Relaxed surfaces of AsPB2 (I-42d)

Miller indices refer to the conventional cell with roughly a = 4.7 Å, c = 9.3 Å. A slab's termination, or an adsorbate's site, needn't be the most stable one. Unless it was free, the lattice is the bulk crystal's, which may come from another functional.

A (110) slab (8 As, 16 B and 8 P atoms), relaxed in r2SCAN:
32
Lattice="5.7007 0 0 -1.8925 5.3774 0 0 0 25.5326" pbc="T T F"
As 1.011 5.354 6.801
P 4.754 2.677 6.898
B -0.758 4.524 7.333
B 3.044 1.936 7.388
B 0.009 2.077 8.576
P 1.845 2.727 8.636
As 5.652 0.036 8.653
B 1.838 4.685 8.69
B 2.794 1.988 10.236
P 2.814 0.023 10.281
As 4.728 2.711 10.29
B -0.939 4.774 10.373
P 5.666 0.026 11.947
As 1.869 2.713 11.943
B 1.909 4.777 11.878
B -0.066 1.991 12.003
B -1.012 4.68 13.53
As 2.816 0.024 13.59
P 4.719 2.714 13.586
B 2.856 2.088 13.655
As 5.674 0.022 15.243
B 0.007 2.086 15.16
P 1.868 2.712 15.252
B 1.848 4.676 15.296
B 2.784 1.996 16.843
P 2.791 0.038 16.897
As 4.705 2.725 16.879
B -0.938 4.765 16.957
B 2.098 4.625 18.144
B 0.189 1.835 18.199
P 3.807 5.366 18.634
As 1.957 2.665 18.732

A (100) slab (20 As, 40 B and 20 P atoms), relaxed in r2SCAN:
80
Lattice="9.3044 0 0 0 9.3186 0 0 0 25.5283" pbc="T T F"
B 5.288 1.694 7.525
B 4.027 2.838 7.494
B 7.59 4.139 7.485
B 6.33 5.281 7.52
As 0.23 0.191 7.921
As 2.115 6.811 7.917
P 4.636 0.027 8.091
As 2.19 2.147 8.12
P 7.008 2.402 8.107
P 4.616 4.579 8.112
As 0.122 4.834 8.107
P 6.98 6.943 8.095
B 5.812 8.149 9.121
B 8.23 1.256 9.174
B 3.401 5.737 9.174
B 1.173 8.155 9.25
B 3.474 1.036 9.332
B 1.155 3.495 9.329
B 5.819 3.497 9.327
B 8.162 5.95 9.329
P 9.298 2.339 10.425
P 2.326 4.651 10.412
P 0.021 7.043 10.433
As 4.616 6.993 10.371
P 2.311 9.265 10.449
As 7.014 9.314 10.354
As 4.628 2.308 10.514
As 7.009 4.68 10.525
B 1.152 1.151 11.501
B 1.174 5.839 11.493
B 8.15 3.392 11.639
B 3.474 3.591 11.607
B 8.15 8.095 11.578
B 3.488 8.219 11.61
B 5.847 1.142 11.672
B 5.786 5.846 11.684
P 6.978 7.021 12.741
P 4.676 0 12.764
As 9.293 0 12.764
As 2.32 2.333 12.756
P 6.978 2.298 12.787
As 0.023 4.659 12.764
P 4.633 4.659 12.764
As 2.32 6.986 12.772
B 5.786 3.473 13.844
B 3.488 1.1 13.919
B 3.474 5.728 13.921
B 8.15 5.927 13.89
B 5.847 8.177 13.856
B 8.15 1.223 13.95
B 1.174 3.48 14.036
B 1.152 8.167 14.027
As 7.009 4.639 15.004
As 4.628 7.011 15.015
P 2.311 0.053 15.079
P 0.021 2.275 15.095
P 2.326 4.668 15.116
P 9.298 6.979 15.103
As 7.014 0.004 15.174
As 4.616 2.326 15.157
B 8.162 3.369 16.2
B 1.155 5.823 16.199
B 5.819 5.822 16.201
B 3.474 8.283 16.196
B 1.173 1.163 16.279
B 5.812 1.169 16.407
B 3.401 3.582 16.354
B 8.23 8.063 16.355
P 6.98 2.376 17.433
As 0.122 4.485 17.421
P 4.616 4.739 17.417
P 7.008 6.917 17.422
As 2.19 7.172 17.408
P 4.636 9.292 17.437
As 2.115 2.507 17.611
As 0.23 9.128 17.607
B 6.33 4.038 18.009
B 7.59 5.179 18.043
B 4.027 6.481 18.034
B 5.288 7.625 18.004

A (211) slab (12 As, 24 B and 12 P atoms), relaxed in r2SCAN with the first 18 atoms held:
48
Lattice="5.7007 0 0 -0.0116 8.713 0 0 0 25.8633" pbc="T T F"
B 3.823 8.021 10.79
As 4.743 4.355 11.007
B 2.807 5 11.336
As 3.797 1.243 11.515
B 1.86 1.934 11.732
P 2.839 6.844 12.023
B 0.973 7.444 12.203
P 1.892 3.732 12.532
B 0.026 4.286 12.823
As 0.946 0.62 13.04
B 4.711 1.266 13.369
As 5.689 6.221 13.548
B 3.753 6.912 13.765
P 4.743 3.109 14.057
B 2.877 3.709 14.236
P 3.785 8.71 14.565
B 1.93 0.551 14.857
As 2.839 5.598 15.073
As 0.809 2.757 6.904
As 0.13 0.335 7.249
B 4.895 3.682 7.636
P 4.82 5.597 7.815
B 4.052 0.696 8.008
P 3.691 2.489 8.464
B 3.13 6.118 8.462
B 1.845 3.007 8.744
As 2.849 8.065 8.913
B 0.907 0.037 9.247
As 1.853 4.944 9.442
B 5.656 5.68 9.676
P 0.935 1.85 10.006
B 4.784 2.463 10.193
P -0.008 7.475 10.458
B 0.901 6.229 15.431
As 1.931 2.478 15.566
B 5.676 3.179 15.75
P 0.903 8.07 16.109
B 4.755 8.686 16.309
P 5.623 4.976 16.617
B 3.755 5.58 16.918
As 4.788 1.879 17.093
B 2.901 2.527 17.439
B 2.044 8.426 17.616
As 3.841 7.484 17.816
B 0.979 4.146 18.008
P 2.821 4.348 18.148
B 0.569 2.488 18.294
P 1.976 1.308 18.709

A (102) slab (14 As, 28 B and 14 P atoms), relaxed in r2SCAN:
56
Lattice="4.6593 0 0 0 13.1685 0 0 0 23.8776" pbc="T T F"
As 0.024 9.853 6.816
As 0.053 13.165 6.793
P 0.028 3.314 6.877
P 4.658 6.585 6.902
B 3.74 1.71 7.313
B 3.77 4.933 7.338
B 3.696 8.165 7.401
B 3.666 11.529 7.374
As 2.258 1.638 8.633
B 1.04 3.295 8.636
As 2.252 4.944 8.628
B 1.118 6.651 8.584
P 2.259 8.232 8.649
B 1.2 9.868 8.626
P 2.264 11.511 8.652
B 1.122 13.096 8.679
B 3.451 11.573 10.25
B 3.538 1.638 10.295
P 4.611 3.287 10.28
As 4.618 6.582 10.293
B 3.37 8.228 10.309
As 4.619 9.871 10.284
P 4.612 13.16 10.274
B 3.455 4.878 10.352
As 2.279 1.639 11.93
B 1.113 3.345 11.874
P 2.277 4.93 11.93
B 1.2 6.577 11.939
P 2.277 8.223 11.948
As 2.279 11.514 11.947
B 1.029 13.161 11.939
B 1.113 9.809 12.003
B 3.455 8.276 13.526
B 3.451 1.581 13.628
As 4.619 3.283 13.593
B 3.37 4.925 13.569
As 4.618 6.571 13.585
P 4.611 9.866 13.597
B 3.538 11.515 13.583
P 4.612 13.161 13.604
B 1.122 0.057 15.198
P 2.264 1.642 15.226
P 2.259 4.921 15.228
As 2.252 8.21 15.249
B 1.04 9.858 15.242
As 2.258 11.516 15.244
B 1.2 3.286 15.251
B 1.118 6.503 15.294
B 3.666 1.624 16.504
B 3.696 4.988 16.476
B 3.77 8.221 16.54
B 3.74 11.444 16.565
P 4.658 6.569 16.976
P 0.028 9.84 17.001
As 0.024 3.301 17.061
As 0.053 13.157 17.084

A (116) slab (16 As, 32 B and 16 P atoms), relaxed in r2SCAN with the first 26 atoms held:
64
Lattice="6.5893 0 0 0 10.924 0 0 0 24.0782" pbc="T T F"
B 5.003 1.431 10.123
B 1.587 1.541 10.071
B 3.234 6.893 10.123
B 0.061 7.003 10.071
P 0 1.981 11.149
As 3.295 1.981 11.149
P 1.647 7.443 11.149
As 4.942 7.443 11.149
B 6.529 3.912 11.526
B 3.355 4.022 11.474
B 1.708 9.374 11.526
B 4.881 9.484 11.474
As 1.647 4.462 12.552
P 4.942 4.462 12.552
As 0 9.924 12.552
P 3.295 9.924 12.552
B 3.234 0.931 12.929
B 0.061 1.041 12.877
B 5.003 6.393 12.929
B 1.587 6.503 12.877
P 1.647 1.481 13.955
As 4.942 1.481 13.955
P 0 6.943 13.955
As 3.295 6.943 13.955
B 4.881 3.522 14.28
B 3.355 8.984 14.28
As 1.223 5.436 6.802
As 0.424 10.898 6.802
P 2.885 0.031 6.9
P 5.352 5.493 6.9
B 3.175 1.719 7.605
B 0.107 1.764 7.577
B 1.54 7.226 7.577
B 5.062 7.181 7.605
As 4.939 2.47 8.261
P 1.642 2.575 8.33
As 3.298 7.932 8.261
P 0.005 8.037 8.33
B 4.924 4.539 8.63
B 3.312 10.001 8.63
B 1.662 4.477 8.693
B 6.574 9.939 8.693
P 3.296 4.979 9.688
P 4.941 10.441 9.688
As 6.584 4.962 9.778
As 1.653 10.424 9.778
B 1.707 3.411 14.365
B 6.53 8.873 14.365
P 3.316 3.947 15.365
As 0.014 4.046 15.407
P 4.92 9.409 15.365
As 1.633 9.508 15.407
B 1.583 0.641 15.734
B 0.065 6.103 15.734
B 4.944 0.391 15.765
B 3.293 5.853 15.765
P 6.515 1.014 16.744
B 4.07 2.728 16.653
B 5.783 2.721 16.687
P 1.721 6.476 16.744
B 2.454 8.183 16.687
B 4.167 8.19 16.653
As 3.277 0.942 16.934
As 4.96 6.404 16.934

A (001) slab (12 As, 24 B and 12 P atoms), relaxed in r2SCAN:
48
Lattice="4.6593 0 0 0 9.3186 0 0 0 27.8366" pbc="T T F"
B 0.739 4.152 7.487
B 4.403 5.528 7.52
As 2.049 9.058 7.891
P 0.016 2.491 8.069
As 2.537 4.776 8.126
P 0.217 7.24 8.188
B 1.051 1.15 9.146
B 3.467 8.176 9.208
B 3.543 3.459 9.326
B 1.08 5.813 9.295
P 4.578 0.047 10.369
As 2.279 2.283 10.399
P 4.635 4.642 10.483
As 2.34 6.998 10.471
B 3.451 1.084 11.587
B 1.143 3.551 11.598
B 3.482 5.735 11.626
B 1.106 8.264 11.555
P 2.289 0.005 12.744
As 4.62 2.323 12.758
P 2.303 4.647 12.761
As 4.627 7.007 12.759
B 1.216 1.163 13.921
B 3.381 3.494 13.918
B 1.216 5.826 13.915
B 3.36 8.154 13.918
P 2.303 2.342 15.075
As 4.62 4.666 15.079
P 2.289 6.984 15.092
As 4.627 9.3 15.078
B 3.482 1.254 16.211
B 1.143 3.438 16.238
B 3.451 5.905 16.249
B 1.106 8.044 16.281
P 4.635 2.347 17.354
As 2.279 4.706 17.437
As 2.34 9.31 17.366
P 4.578 6.942 17.468
B 1.08 1.176 18.541
B 3.543 3.53 18.511
B 3.467 8.131 18.629
B 1.051 5.838 18.691
P 0.217 9.068 19.649
As 2.537 2.213 19.71
P 0.016 4.498 19.768
As 2.049 7.249 19.945
B 4.403 1.461 20.316
B 0.739 2.837 20.349

A (101) slab (12 As, 24 B and 12 P atoms), relaxed in r2SCAN with the first 20 atoms held:
48
Lattice="5.7007 0 0 -1.8925 8.505 0 0 0 26.8992" pbc="T T F"
B 2.883 2.632 11.106
B -0.914 6.885 11.106
As 0.946 2.129 11.627
As 2.85 6.381 11.627
B -0.038 3.846 12.224
B 1.866 8.098 12.224
P 3.797 3.405 12.668
P 0 7.658 12.668
B 0.908 0.776 13.189
B 2.812 5.028 13.189
P 4.743 0.429 13.71
P 0.946 4.681 13.71
B 3.829 2.114 14.154
B 0.032 6.367 14.154
As 1.892 1.705 14.752
As 3.797 5.958 14.752
B 0.978 3.485 15.272
B 2.883 7.737 15.272
As 4.743 2.981 15.793
As 0.946 7.234 15.793
As -0.939 5.44 7.293
B 1.041 5.293 7.706
B 1.457 3.726 8.226
B 3.901 6.951 8.285
P -0.021 2.582 8.414
P 1.988 6.783 8.449
B 4.641 4.162 8.996
B 0.988 8.229 9.197
P 2.834 3.82 9.543
P -0.894 8.119 9.493
B 0.092 1.319 9.934
B 1.907 5.476 10.054
As 3.847 0.874 10.529
As -0.058 5.1 10.581
B 1.851 0.46 16.42
B 3.75 4.682 16.36
P 1.89 4.247 16.817
P 5.668 0.026 16.86
B 0.974 5.876 17.331
B 4.677 1.636 17.419
P -0.872 5.548 17.849
P 2.806 1.346 17.873
B 3.627 7.009 18.045
B 1.878 3.002 18.334
As -0.036 2.479 19.085
B 4.502 4.124 19.053
As 2 6.528 19.085
As 2.718 4.213 19.911
